Relaxed point defects in SnV4O12 (C2)

Each is one defect in a periodic cell, named by the atoms that it adds and removes. Nearby atoms may have rearranged, and its site needn't be the most stable one. Unless it was free, the lattice is the bulk crystal's, which may come from another functional.

One Sn vacancy (O48Sn3V16, net moment 2 μB), relaxed in r2SCAN:
67
Lattice="-10.2138 0 -0.0907 -2.0544 8.9013 5.4949 0 17.8026 0" pbc="T T T"
O -8.081 0.837 -0.009
V -8.028 2.474 0.01
Sn -0.163 9.03 0.028
V -7.315 7.403 0.087
V -2.189 12.132 0.062
O -6.834 5.793 0.286
O -1.661 7.606 0.276
O -1.569 10.583 0.295
O -6.777 12.106 0.258
O -6.461 2.952 0.386
O -6.704 15.08 0.469
V -7.026 16.728 0.491
O -9.402 12.741 1.013
O -3.423 17.694 0.955
O -9.121 3.196 1.217
O -4.181 8.144 1.245
O -2.149 13.045 1.531
O -2.123 3.901 1.648
O -7.281 8.195 1.615
O -5.912 17.429 1.605
O -8.252 16.854 1.817
O -4.736 4.636 1.876
O -9.646 5.785 1.865
O -9.899 8.986 1.886
O -4.835 13.374 1.9
V -9.259 4.399 2.525
O -4.444 19.629 2.517
V -3.265 4.709 2.641
V -3.376 13.821 2.65
O -3.296 15.415 2.634
V -4.153 18.08 2.559
O -2.864 6.363 2.658
V -8.419 9.017 2.753
V -9.53 13.196 2.787
O -7.96 10.528 2.897
O -10.32 14.562 2.87
V -3.668 8.024 3.035
O -7.622 19.199 3
V -7.314 17.663 3.084
O -2.64 9.192 3.154
O -7.976 13.455 3.454
O -7.857 22.441 3.493
O -5.35 8.465 3.629
O -2.837 17.923 3.62
O -10.977 7.072 3.763
O -10.504 21.793 3.794
O -10.351 12.045 3.889
O -5.534 17.496 3.96
O -8.452 8.21 4.348
O -3.289 13.202 4.293
O -3.337 21.886 4.289
O -8.179 17.04 4.523
O -3.62 25.116 4.884
O -5.826 12.067 5.02
O -10.949 16.516 5.048
O -11.088 24.95 4.961
O -5.893 14.895 5.05
O -10.946 19.322 5.076
O -5.864 21.036 5.134
O -6.096 24.01 5.205
V -5.231 25.467 5.17
Sn -7.316 13.405 5.349
V -10.45 20.917 5.304
O -3.553 10.701 5.405
V -4.172 12.151 5.428
V -5.347 16.461 5.4
Sn -7.398 22.449 5.444

One O vacancy (O47Sn4V16, charge +2), loosely relaxed in r2SCAN:
67
Lattice="-10.2138 0 -0.0907 -2.0544 8.9013 5.4949 2.0544 8.9013 -5.4949" pbc="T T T"
O -1.856 8.146 -4.417
O -5.052 8.387 -3.863
O -7.704 8.913 -3.66
O -7.334 6.254 -3.012
O -2.282 10.495 -3.006
V -7.07 4.678 -2.883
V -1.858 8.963 -2.79
V -6.28 9.055 -2.828
V -1.07 4.529 -2.651
V -6.704 12.418 -2.712
V -1.175 13.347 -2.75
O -6.028 10.793 -2.643
O -0.629 6.046 -2.392
O -5.607 4.477 -2.053
O -5.593 13.412 -1.97
O -0.388 8.948 -1.904
O -8.184 12.488 -1.801
O -8.313 3.963 -1.748
O -3.06 8.22 -1.671
O -6.283 8.358 -1.243
O -1.075 3.644 -1.059
O -1.145 12.588 -1.093
O -8.859 1.496 -0.378
O -3.729 2.881 -0.402
O -3.581 5.739 -0.409
O -3.595 14.684 -0.384
O -8.69 16.402 -0.411
V -8.241 3.065 -0.273
O -8.77 7.383 -0.318
O -3.734 11.842 -0.294
V -3.043 7.329 -0.164
O -8.757 10.262 -0.203
V -2.995 16.259 -0.169
Sn -5.086 4.389 -0.091
V -8.198 11.846 -0.097
V -7.139 7.437 0.049
V -2.111 2.835 0.085
O -6.624 2.984 0.148
Sn -0.049 8.815 0.077
V -2.09 11.804 0.132
Sn -5.07 13.354 0.085
V -7.079 16.396 0.065
O -6.523 5.878 0.189
O -1.345 16.227 0.218
O -1.551 1.237 0.303
O -1.433 7.34 0.344
O -6.554 11.91 0.271
O -6.534 14.81 0.255
O -1.52 10.221 0.395
O -9.134 12.852 0.936
O -4.062 8.141 0.99
O -9.041 3.921 1.118
O -2.053 3.681 1.604
O -7.048 8.295 1.562
O -2.001 12.72 1.62
O -4.717 4.404 1.887
O -9.725 8.712 1.951
O -4.642 13.463 2.033
O -4.429 10.504 2.404
V -4.022 8.968 2.608
V -8.241 9.054 2.702
O -8.044 10.648 2.711
O -2.811 5.985 2.906
O -2.495 8.934 3.401
O -5.152 8.249 3.823
O -8.202 8.354 4.392
Sn -2.081 8.847 5.356

One O vacancy (O47Sn4V16, charge +1, atomic moments summing to 0.9 μB), loosely relaxed in r2SCAN:
67
Lattice="-10.2138 0 -0.0907 -2.0544 8.9013 5.4949 2.0544 8.9013 -5.4949" pbc="T T T"
O -1.85 8.153 -4.404
O -5.069 8.418 -3.899
O -7.758 8.946 -3.691
O -7.308 6.283 -3.029
O -2.288 10.5 -2.992
V -7.047 4.701 -2.902
V -6.338 9.047 -2.811
V -1.869 8.965 -2.779
V -1.169 13.338 -2.761
V -1.051 4.534 -2.666
V -6.679 12.435 -2.74
O -6.087 10.784 -2.628
O -0.622 6.059 -2.422
O -5.577 4.498 -2.075
O -0.405 8.945 -1.892
O -5.566 13.418 -1.949
O -8.289 3.987 -1.774
O -8.176 12.478 -1.763
O -3.075 8.215 -1.669
O -6.267 8.364 -1.178
O -1.069 3.664 -1.071
O -1.151 12.58 -1.107
O -8.849 1.487 -0.467
O -3.722 2.89 -0.412
O -3.573 5.734 -0.399
O -3.584 14.675 -0.355
O -8.694 16.391 -0.43
V -8.238 3.057 -0.307
O -8.764 7.39 -0.309
O -3.729 11.834 -0.277
V -3.047 7.328 -0.161
O -8.764 10.255 -0.169
V -2.999 16.254 -0.159
Sn -5.1 4.387 -0.106
V -8.189 11.846 -0.104
Sn -10.245 8.815 0
V -2.102 2.845 0.068
O -6.614 2.981 0.127
V -7.127 7.446 0.069
V -2.086 11.797 0.129
Sn -5.092 13.347 0.073
V -7.088 16.402 0.09
O -6.506 5.88 0.197
O -1.35 16.231 0.212
O -1.553 1.247 0.257
O -1.434 7.344 0.337
O -6.553 11.905 0.32
O -6.518 14.819 0.307
O -1.524 10.213 0.391
O -9.132 12.871 0.933
O -9.058 3.883 1.046
O -4.061 8.133 1.001
O -2.043 3.676 1.598
O -7.055 8.293 1.598
O -1.98 12.714 1.616
O -4.706 4.39 1.874
O -9.752 8.704 1.972
O -4.619 13.446 2.024
O -4.431 10.498 2.422
V -4.037 8.956 2.62
V -8.259 9.049 2.724
O -8.062 10.645 2.754
O -2.815 5.98 2.897
O -2.514 8.908 3.406
O -5.169 8.235 3.828
O -8.195 8.341 4.389
Sn -2.06 8.846 5.363

One Sn vacancy (O48Sn3V16, charge -4), loosely relaxed in r2SCAN:
67
Lattice="-10.2138 0 -0.0907 -2.0544 8.9013 5.4949 2.0544 8.9013 -5.4949" pbc="T T T"
O -1.868 8.251 -4.421
O -5.33 8.282 -3.938
O -8.011 8.968 -3.154
O -7.522 6.068 -2.971
O -2.272 10.578 -2.975
V -7.06 4.538 -2.841
V -1.906 9.01 -2.834
V -6.461 9.097 -2.752
V -1.122 4.421 -2.699
O -6.122 10.701 -2.592
O -0.703 5.95 -2.433
O -5.554 4.529 -2.024
O -0.441 8.889 -1.957
O -5.553 13.388 -2.033
O -8.201 3.715 -1.767
O -3.119 8.24 -1.727
O -8.255 12.694 -1.696
O -1.066 3.662 -1.087
O -6.221 8.265 -1.071
O -1.12 12.703 -1.083
O -8.776 16.021 -0.536
O -8.54 1.303 -0.391
O -3.736 2.931 -0.368
O -3.639 5.814 -0.358
O -8.774 7.398 -0.353
O -3.702 11.879 -0.35
O -3.639 14.73 -0.41
O -8.73 10.263 -0.337
V -8.118 2.841 -0.202
V -3.07 7.408 -0.183
V -8.136 11.848 -0.182
Sn -10.212 8.837 -0.092
V -2.895 16.283 -0.135
Sn -5.104 4.384 -0.047
Sn -5.106 13.406 -0.047
V -7.313 16.285 0.041
V -2.09 2.842 0.109
V -7.138 7.407 0.09
V -2.076 11.847 0.087
O -1.483 10.261 0.241
O -1.67 1.304 0.303
O -6.472 2.93 0.275
O -6.571 5.812 0.266
O -1.433 7.396 0.26
O -6.51 11.879 0.254
O -6.572 14.731 0.317
O -1.432 16.018 0.442
O -9.143 3.663 0.992
O -3.986 8.265 0.979
O -9.091 12.703 0.988
O -7.091 8.24 1.634
O -1.956 12.69 1.601
O -2.007 3.716 1.673
O -4.656 4.525 1.931
O -9.768 8.89 1.863
O -4.658 13.382 1.937
O -9.508 5.953 2.334
O -4.091 10.701 2.497
V -9.09 4.424 2.603
V -3.15 4.538 2.747
V -8.303 9.012 2.74
V -3.747 9.099 2.659
O -2.691 6.069 2.874
O -7.937 10.581 2.876
O -2.196 8.974 3.062
O -4.877 8.283 3.846
O -8.341 8.255 4.327

One Sn vacancy (O48Sn3V16, charge -3, atomic moments summing to 0.8 μB), loosely relaxed in r2SCAN:
67
Lattice="-10.2138 0 -0.0907 -2.0544 8.9013 5.4949 2.0544 8.9013 -5.4949" pbc="T T T"
O -1.87 8.261 -4.426
O -5.307 8.247 -3.922
O -8.005 8.909 -3.215
O -7.511 6.116 -2.96
O -2.268 10.586 -2.973
V -7.07 4.575 -2.833
V -6.44 8.99 -2.755
V -1.893 9.022 -2.835
V -1.106 4.465 -2.701
O -6.154 10.609 -2.626
O -0.716 6.002 -2.441
O -5.566 4.545 -2.018
O -0.424 8.909 -1.961
O -5.567 13.36 -2.033
O -8.211 3.754 -1.757
O -3.109 8.252 -1.728
O -8.25 12.702 -1.691
O -1.063 3.654 -1.117
O -6.214 8.237 -1.077
O -1.117 12.727 -1.094
O -8.765 16.011 -0.547
O -8.544 1.321 -0.399
O -3.725 2.942 -0.368
O -3.633 5.814 -0.381
O -3.645 14.723 -0.396
O -8.778 7.399 -0.348
O -8.73 10.276 -0.341
O -3.695 11.872 -0.349
V -8.129 2.861 -0.202
V -3.059 7.4 -0.201
V -8.147 11.865 -0.171
V -2.908 16.267 -0.116
Sn -5.105 4.384 -0.046
Sn 0.001 8.852 -0.002
Sn -5.105 13.384 -0.048
V -7.299 16.269 0.023
V -2.081 2.861 0.11
V -7.15 7.399 0.108
V -2.064 11.864 0.076
O -1.483 10.274 0.246
O -1.668 1.321 0.311
O -6.484 2.941 0.277
O -6.579 5.812 0.29
O -1.43 7.397 0.254
O -6.515 11.872 0.253
O -6.564 14.723 0.302
O -1.443 16.01 0.454
O -9.148 3.655 1.023
O -3.995 8.239 0.982
O -9.093 12.728 1
O -7.099 8.252 1.634
O -1.96 12.7 1.597
O -1.998 3.756 1.664
O -4.644 4.542 1.926
O -9.783 8.908 1.866
O -4.644 13.355 1.938
O -9.495 6.003 2.342
O -4.057 10.61 2.531
V -9.105 4.467 2.606
V -3.141 4.575 2.74
V -8.315 9.024 2.74
V -3.769 8.99 2.661
O -2.701 6.117 2.865
O -7.939 10.588 2.874
O -2.202 8.916 3.12
O -4.901 8.247 3.83
O -8.339 8.265 4.332

One interstitial O atom (O49Sn4V16, charge -2), loosely relaxed in r2SCAN:
69
Lattice="-10.2138 0 -0.0907 -2.0544 8.9013 5.4949 2.0544 8.9013 -5.4949" pbc="T T T"
O -1.872 8.218 -4.474
O -5.039 7.865 -3.888
O -7.684 8.716 -3.657
O -7.698 5.825 -3.102
O -2.266 10.362 -3.058
V -6.194 8.754 -2.824
O -5.725 10.288 -2.763
V -1.438 4.906 -2.71
V -1.852 8.848 -2.738
V -1.064 13.408 -2.684
O -1.37 6.534 -2.457
O -5.344 13.195 -2.128
O -5.772 4.435 -1.905
O -0.371 8.987 -1.874
O -8.039 12.573 -1.746
O -8.235 3.617 -1.551
O -3.171 8.347 -1.582
O -1.223 3.992 -1.113
O -6.275 8.097 -1.136
O -0.888 12.671 -1.059
O -3.645 14.838 -0.546
O -8.756 16.17 -0.489
O -8.559 1.144 -0.333
O -3.633 2.95 -0.315
O -3.696 5.842 -0.323
O -8.839 7.404 -0.265
O -8.671 10.284 -0.175
V -7.835 11.778 -0.186
O -3.277 12.059 -0.152
V -3.036 16.373 -0.242
V -8.093 2.783 -0.1
V -3.074 7.417 -0.112
Sn -4.885 13.201 -0.124
O -6.446 14.637 -0.104
Sn -5.131 4.37 -0.019
Sn -10.228 8.939 0.03
O -6.16 11.563 -0.031
V -7.122 16.165 -0.044
V -1.988 3.002 0.075
V -7.203 7.351 0.142
O -1.296 1.441 0.199
O -1.397 16.306 0.187
O -6.471 2.875 0.372
O -6.638 5.778 0.407
O -1.458 7.442 0.372
O -1.525 10.26 0.365
V -1.595 12.004 0.441
O -9.114 3.63 1.046
O -8.181 12.948 0.992
O -4.049 8.254 1.067
O -10.432 12.166 1.424
O -1.936 3.799 1.631
O -7.086 8.282 1.62
O -2.269 13.368 1.711
O -4.935 13.498 1.886
O -4.598 4.368 1.951
O -9.775 8.882 2.01
O -4.229 10.683 2.45
O -9.274 6.028 2.483
V -9.227 13.219 2.516
V -8.93 4.456 2.635
V -3.933 9.117 2.65
V -8.261 9.036 2.771
O -2.807 6.083 2.933
O -7.908 10.602 2.884
O -2.432 8.947 3.451
O -5.152 8.474 3.8
O -8.223 8.313 4.415
Sn -12.197 8.797 5.333

One interstitial O atom (O49Sn4V16, charge -1, atomic moments summing to 0.9 μB), loosely relaxed in r2SCAN:
69
Lattice="-10.2138 0 -0.0907 -2.0544 8.9013 5.4949 2.0544 8.9013 -5.4949" pbc="T T T"
O -1.883 8.234 -4.462
O -5.04 7.92 -3.908
O -7.682 8.76 -3.664
O -7.59 5.932 -3.056
O -2.242 10.434 -3.016
V -6.193 8.792 -2.827
V -1.858 8.902 -2.757
O -5.726 10.326 -2.755
V -1.391 4.816 -2.703
V -1.035 13.424 -2.7
O -1.269 6.426 -2.476
O -5.361 13.21 -2.129
O -5.707 4.456 -1.903
O -0.374 8.953 -1.895
O -8.06 12.574 -1.752
O -3.138 8.318 -1.608
O -8.212 3.735 -1.521
O -1.21 3.948 -1.111
O -6.25 8.121 -1.142
O -0.899 12.646 -1.066
O -3.637 14.806 -0.484
O -8.764 16.193 -0.482
O -8.592 1.204 -0.378
O -3.647 2.936 -0.296
O -3.663 5.823 -0.325
O -8.804 7.361 -0.282
O -8.675 10.247 -0.228
V -7.869 11.748 -0.215
O -3.349 12.004 -0.221
V -3.04 16.361 -0.218
V -8.098 2.824 -0.098
V -3.068 7.406 -0.123
Sn -4.939 13.228 -0.137
Sn -5.115 4.379 0.005
Sn -10.2 8.865 -0.006
O -6.197 11.591 0.006
O -6.504 14.608 -0.041
V -7.133 16.167 -0.038
V -2.004 2.978 0.086
V -7.167 7.367 0.135
O -1.333 1.418 0.214
O -1.404 16.308 0.205
V -1.716 11.972 0.322
O -6.477 2.901 0.381
O -6.583 5.806 0.425
O -1.451 7.426 0.357
O -1.445 10.281 0.353
O -9.131 3.645 1.047
O -8.348 12.853 0.99
O -4.035 8.247 1.056
O -10.514 12.295 1.491
O -1.921 3.8 1.628
O -7.084 8.32 1.605
O -2.207 13.196 1.696
O -4.873 13.445 1.881
O -4.58 4.408 1.971
O -9.776 8.873 1.975
O -9.298 6.04 2.494
O -4.246 10.659 2.452
V -8.952 4.471 2.633
V -9.186 13.308 2.586
V -3.953 9.092 2.654
V -8.273 9.035 2.764
O -2.752 6.086 2.941
O -7.957 10.605 2.91
O -2.455 8.934 3.458
O -5.163 8.43 3.81
O -8.227 8.276 4.399
Sn -12.2 8.809 5.334

One interstitial V atom (O48Sn4V17, charge +5), loosely relaxed in r2SCAN:
69
Lattice="-10.2138 0 -0.0907 -2.0544 8.9013 5.4949 2.0544 8.9013 -5.4949" pbc="T T T"
Sn -8.163 8.811 -5.361
O -1.961 8.496 -4.445
O -5.094 8.203 -3.852
O -7.781 8.682 -3.395
O -8.041 5.451 -3.283
O -0.449 5.659 -2.704
V -6.244 8.956 -2.66
V -1.955 9.059 -2.733
O -5.954 10.532 -2.645
O -2.139 10.75 -2.415
O -5.615 13.562 -2.162
O -0.483 8.679 -2.07
O -5.685 4.542 -1.928
O -8.285 12.818 -1.761
O -8.258 3.411 -1.725
O -3.08 8.249 -1.681
O -1.163 3.709 -1.17
O -1.008 12.919 -1.098
O -6.137 8.264 -0.972
V -2.08 11.578 -0.767
O -8.721 10.214 -0.575
O -3.701 11.968 -0.511
V -8.123 11.798 -0.364
O -3.822 15.004 -0.351
O -3.704 3.002 -0.279
O -3.678 5.907 -0.272
O -8.712 7.41 -0.296
Sn -5.175 13.351 -0.23
O -8.892 16.189 -0.229
V -3.138 16.503 -0.164
O -8.69 1.239 -0.086
V -3.017 7.432 -0.076
Sn -10.159 8.832 -0.131
V -8.169 2.852 -0.015
V -2.07 2.894 0.107
Sn -5.134 4.477 0.103
O -1.436 10.278 0.129
O -6.491 11.805 0.06
V -7.239 16.299 0.107
O -1.369 7.362 0.209
V -7.112 7.486 0.227
O -6.593 14.747 0.244
O -1.561 1.238 0.256
O -6.535 3.005 0.382
O -6.543 5.919 0.48
O -1.516 16.091 0.493
O -9.184 3.855 0.928
O -8.986 12.499 0.998
O -3.803 8.408 1.187
O -1.947 12.736 1.322
O -1.87 3.788 1.564
V -1.34 14.448 1.592
O -7.192 8.484 1.737
O -4.688 13.262 1.824
O -9.83 9.019 1.901
O -4.501 4.497 2.013
O -9.627 6.223 2.364
O -3.707 10.875 2.471
V -3.3 12.713 2.549
V -9.196 4.698 2.551
V -2.96 4.703 2.701
O -2.604 6.263 2.682
V -8.415 9.159 2.776
V -3.724 9.182 2.762
V -8.895 12.531 2.77
O -8.172 10.884 2.977
O -2.36 8.836 3.643
O -5.019 8.492 3.831
O -8.446 8.349 4.33

One interstitial V atom (O48Sn4V17, charge +4, atomic moments summing to 0.9 μB), loosely relaxed in r2SCAN:
69
Lattice="-10.2138 0 -0.0907 -2.0544 8.9013 5.4949 2.0544 8.9013 -5.4949" pbc="T T T"
Sn -8.188 8.805 -5.336
O -1.974 8.485 -4.439
O -5.084 8.193 -3.849
O -7.77 8.637 -3.374
O -7.997 5.384 -3.248
V -6.236 8.937 -2.654
V -1.944 9.061 -2.739
O -0.418 5.652 -2.623
O -5.972 10.519 -2.638
O -2.138 10.751 -2.43
O -5.598 13.529 -2.172
O -0.466 8.679 -2.079
O -5.711 4.544 -1.924
O -8.27 12.804 -1.781
O -8.279 3.381 -1.71
O -3.074 8.253 -1.692
O -0.964 12.882 -1.153
O -1.164 3.628 -1.133
O -6.128 8.251 -0.967
V -2.062 11.582 -0.769
O -8.704 10.191 -0.582
O -3.687 11.962 -0.529
V -8.11 11.781 -0.382
O -3.817 14.998 -0.389
O -3.718 2.991 -0.266
O -3.694 5.903 -0.288
O -8.702 7.401 -0.297
Sn -5.16 13.353 -0.23
O -8.898 16.196 -0.222
V -3.132 16.492 -0.155
V -3.019 7.426 -0.087
Sn -10.156 8.82 -0.145
O -8.694 1.227 -0.032
V -8.171 2.838 -0.006
O -6.479 11.803 0.042
V -2.072 2.881 0.121
Sn -5.128 4.465 0.104
O -1.426 10.271 0.115
V -7.242 16.323 0.088
O -1.366 7.356 0.198
V -7.107 7.489 0.243
O -6.583 14.776 0.186
O -1.575 1.223 0.377
O -6.538 3.002 0.39
O -6.537 5.921 0.489
O -1.517 16.069 0.54
O -9.178 3.861 0.928
O -8.973 12.494 0.953
O -3.798 8.401 1.153
O -1.936 12.796 1.249
O -1.878 3.851 1.551
O -7.198 8.508 1.732
V -1.351 14.434 1.658
O -4.703 13.291 1.785
O -9.846 9.014 1.883
O -4.524 4.539 2.02
O -9.596 6.229 2.376
V -9.182 4.695 2.549
O -3.741 10.851 2.465
V -3.335 12.692 2.533
V -2.966 4.735 2.683
O -2.618 6.301 2.726
V -8.969 12.636 2.739
V -8.436 9.21 2.76
V -3.7 9.17 2.761
O -8.24 10.922 2.922
O -2.336 8.891 3.682
O -4.992 8.487 3.856
O -8.475 8.413 4.328

One interstitial Sn atom (O48Sn5V16, charge +4), loosely relaxed in r2SCAN:
69
Lattice="-10.2138 0 -0.0907 -2.0544 8.9013 5.4949 2.0544 8.9013 -5.4949" pbc="T T T"
O -1.908 8.34 -4.463
O -5.025 8.381 -3.952
O -7.676 9.068 -3.655
O -2.31 10.7 -3.057
V -7.123 4.642 -2.906
O -7.374 6.216 -2.922
V -6.212 9.123 -2.783
V -1.983 9.148 -2.819
V -1.084 4.638 -2.711
O -0.83 6.208 -2.636
O -5.85 10.669 -2.559
O -5.474 4.32 -2.21
O -5.537 13.441 -1.997
O -0.522 9.072 -1.945
O -8.245 3.858 -1.796
O -8.17 12.608 -1.698
O -3.183 8.428 -1.648
O -1.034 3.896 -1.081
O -6.298 8.324 -1.132
O -1.229 12.622 -1.105
O -3.667 3.065 -0.728
O -8.706 1.355 -0.549
O -3.718 5.872 -0.507
O -8.883 7.464 -0.452
O -8.762 16.296 -0.368
V -8.129 2.924 -0.285
V -3.132 7.443 -0.215
O -8.835 10.358 -0.239
O -3.782 11.828 -0.192
Sn -5.156 4.478 -0.08
V -7.254 7.359 -0.075
V -8.23 11.904 -0.145
Sn -5.11 13.382 -0.056
O -3.549 14.661 -0.076
V -2.027 2.989 0.017
O -6.737 5.736 -0.033
Sn -0.106 8.874 0.017
V -3.02 16.279 -0.04
O -6.472 2.911 0.066
V -7.145 16.327 0.094
O -1.446 1.435 0.151
V -2.125 11.85 0.155
O -1.517 7.405 0.255
O -1.391 16.362 0.34
O -1.552 10.281 0.43
O -6.575 14.746 0.36
O -6.59 11.959 0.599
O -9.207 12.858 0.933
O -9.031 3.695 0.969
O -4.083 8.167 1.092
O -2.078 3.737 1.549
O -7.167 8.023 1.583
O -2.006 12.797 1.657
O -4.716 4.548 1.858
O -9.737 8.889 1.916
O -4.792 13.233 2.082
O -9.533 5.986 2.386
V -9.057 4.48 2.606
O -4.634 10.477 2.588
V -3.249 4.495 2.746
V -8.245 8.858 2.675
V -4.069 8.869 2.707
Sn -6.155 11.782 2.681
O -7.656 10.457 2.785
O -2.786 6.004 2.97
O -2.58 8.891 3.472
O -5.161 8.053 3.802
O -8.243 8.16 4.291
Sn -12.219 8.87 5.376

One interstitial Sn atom (O48Sn5V16, charge +2), loosely relaxed in r2SCAN:
69
Lattice="-10.2138 0 -0.0907 -2.0544 8.9013 5.4949 2.0544 8.9013 -5.4949" pbc="T T T"
Sn -8.145 8.848 -5.397
O -2.046 8.309 -4.556
O -4.985 8.408 -3.893
O -7.661 9.056 -3.46
O -2.407 10.679 -3.127
V -7.126 4.546 -2.871
O -7.37 6.126 -2.913
V -2.068 9.124 -2.927
V -1.098 4.517 -2.733
O -0.886 6.1 -2.665
V -6.13 9.135 -2.694
O -5.77 10.682 -2.48
O -5.557 4.251 -2.116
O -0.547 9.03 -2.15
O -5.554 13.513 -1.982
O -8.267 3.793 -1.723
O -3.208 8.406 -1.715
O -8.233 12.921 -1.731
O -0.997 3.775 -1.083
O -6.133 8.301 -1.073
O -1.193 12.698 -1.148
O -8.786 7.512 -0.604
O -3.655 3.006 -0.541
O -3.698 5.832 -0.534
O -8.854 10.406 -0.52
O -8.746 1.366 -0.322
V -3.074 7.401 -0.288
O -3.762 11.826 -0.311
V -8.272 11.963 -0.271
V -8.156 2.943 -0.179
Sn -0.059 8.886 -0.205
Sn -5.147 4.453 -0.079
V -7.201 7.396 -0.053
O -3.588 14.646 -0.148
O -8.835 16.218 -0.119
V -3.048 16.257 -0.056
O -1.427 7.35 0.039
Sn -5.133 13.33 -0.031
V -2.018 2.976 0.081
O -6.688 5.775 0.078
V -2.112 11.849 0.061
O -6.505 2.93 0.186
O -1.543 10.267 0.217
V -7.187 16.251 0.21
O -1.475 1.404 0.324
O -6.64 11.895 0.328
O -6.586 14.678 0.495
O -1.461 16.351 0.496
O -9.038 3.817 1.042
O -9.239 12.727 0.966
O -3.873 8.136 1.078
O -7.221 8.155 1.536
O -2.035 3.867 1.567
O -1.997 12.706 1.601
O -9.917 8.834 1.704
O -4.695 4.566 1.868
O -4.72 13.104 2.007
O -9.336 6.26 2.338
V -9.056 4.694 2.616
V -8.52 8.684 2.648
V -3.22 4.602 2.728
O -4.231 10.339 2.658
Sn -6.19 11.406 2.686
V -3.787 8.74 2.766
O -2.838 6.149 2.932
O -8.079 10.256 2.963
O -2.364 8.746 3.675
O -5.049 8.045 3.82
O -8.426 7.988 4.319

One interstitial Sn atom (O48Sn5V16, charge +3, atomic moments summing to 0.9 μB), loosely relaxed in r2SCAN:
69
Lattice="-10.2138 0 -0.0907 -2.0544 8.9013 5.4949 2.0544 8.9013 -5.4949" pbc="T T T"
Sn -8.133 8.876 -5.549
O -1.951 8.245 -4.48
O -4.997 8.412 -3.951
O -7.662 9.058 -3.599
O -2.378 10.637 -3.144
O -7.325 6.175 -3.038
V -2.022 9.099 -2.864
V -6.183 9.101 -2.751
V -1.069 4.569 -2.668
O -0.863 6.147 -2.551
O -5.833 10.64 -2.474
O -5.503 4.267 -2.196
O -0.542 9.065 -2.017
O -5.501 13.418 -1.963
O -8.29 3.906 -1.752
O -3.199 8.396 -1.665
O -8.17 12.74 -1.65
O -0.961 3.746 -1.065
O -6.23 8.249 -1.133
O -1.252 12.644 -1.143
O -3.677 3.034 -0.722
O -8.788 1.415 -0.492
O -3.709 5.843 -0.491
O -8.858 7.448 -0.516
O -8.764 10.3 -0.381
O -8.754 16.323 -0.332
V -8.172 2.973 -0.249
V -3.113 7.419 -0.224
O -3.76 11.785 -0.184
V -8.236 11.874 -0.152
Sn -5.159 4.434 -0.093
V -7.241 7.324 -0.087
Sn -0.07 8.88 -0.067
O -3.51 14.592 -0.065
V -2.036 2.942 0.043
O -6.742 5.698 -0.046
Sn -5.098 13.337 -0.015
V -3.003 16.215 -0.035
O -6.511 2.892 0.08
V -2.1 11.856 0.146
V -7.128 16.333 0.106
O -1.486 7.406 0.205
O -1.519 1.364 0.265
O -1.496 10.291 0.38
O -6.535 14.758 0.375
O -1.383 16.328 0.388
O -6.593 11.953 0.61
O -9.018 3.766 1.039
O -9.305 12.678 0.963
O -4.032 8.156 1.089
O -2.095 3.797 1.546
O -7.159 7.991 1.559
O -1.981 12.779 1.654
O -9.742 8.874 1.842
O -4.755 4.53 1.852
O -4.763 13.164 2.091
O -9.409 6.101 2.457
V -8.27 8.815 2.642
O -4.653 10.401 2.61
V -9.196 13.495 2.57
V -3.272 4.531 2.721
V -9.039 4.555 2.667
V -4.043 8.815 2.729
O -7.685 10.412 2.745
Sn -6.165 11.74 2.691
O -2.862 6.064 2.94
O -2.573 8.886 3.531
O -5.142 7.973 3.809
O -8.263 8.175 4.291

One interstitial Sn atom (O48Sn5V16, charge +1, atomic moments summing to 0.9 μB), loosely relaxed in r2SCAN:
69
Lattice="-10.2138 0 -0.0907 -2.0544 8.9013 5.4949 2.0544 8.9013 -5.4949" pbc="T T T"
Sn -8.167 8.857 -5.393
O -2.052 8.278 -4.562
O -4.996 8.41 -3.89
O -7.676 9.047 -3.449
O -2.397 10.661 -3.156
V -7.119 4.552 -2.853
O -7.319 6.142 -2.935
V -2.057 9.109 -2.942
V -1.109 4.522 -2.73
O -0.887 6.107 -2.662
V -6.144 9.127 -2.691
O -5.781 10.673 -2.476
O -0.544 9.017 -2.156
O -5.529 4.221 -2.097
O -5.556 13.529 -1.981
O -8.274 3.815 -1.687
O -3.206 8.409 -1.729
O -8.24 12.958 -1.746
O -1.179 12.696 -1.151
O -0.991 3.776 -1.105
O -6.137 8.293 -1.074
O -3.663 3.011 -0.569
O -8.79 7.488 -0.596
O -3.696 5.844 -0.532
O -8.841 10.361 -0.533
O -8.756 1.366 -0.304
V -3.075 7.41 -0.295
O -3.75 11.83 -0.318
V -8.284 11.951 -0.305
V -8.174 2.953 -0.161
Sn -0.051 8.893 -0.206
O -3.599 14.632 -0.157
Sn -5.126 4.425 -0.076
O -8.842 16.23 -0.122
V -3.049 16.24 -0.071
V -7.203 7.392 -0.045
O -1.427 7.361 0.034
Sn -5.15 13.306 -0.028
V -2.001 2.962 0.086
O -6.66 5.78 0.083
V -2.102 11.859 0.063
O -6.529 2.946 0.225
O -1.541 10.269 0.211
V -7.194 16.254 0.211
O -6.629 11.88 0.29
O -1.513 1.354 0.354
O -6.58 14.69 0.494
O -1.464 16.325 0.483
O -9.15 12.724 1.002
O -9.07 3.82 1.057
O -3.873 8.144 1.069
O -7.233 8.176 1.531
O -2.024 3.904 1.579
O -1.986 12.716 1.595
O -9.939 8.828 1.708
O -4.697 4.573 1.873
O -4.736 13.097 2
O -9.35 6.28 2.333
V -9.064 4.713 2.622
V -3.208 4.612 2.719
V -8.542 8.689 2.652
O -4.194 10.344 2.652
Sn -6.205 11.417 2.694
V -3.771 8.745 2.763
O -2.835 6.163 2.938
O -8.119 10.263 2.978
O -2.35 8.74 3.676
O -5.046 8.053 3.818
O -8.427 7.993 4.326
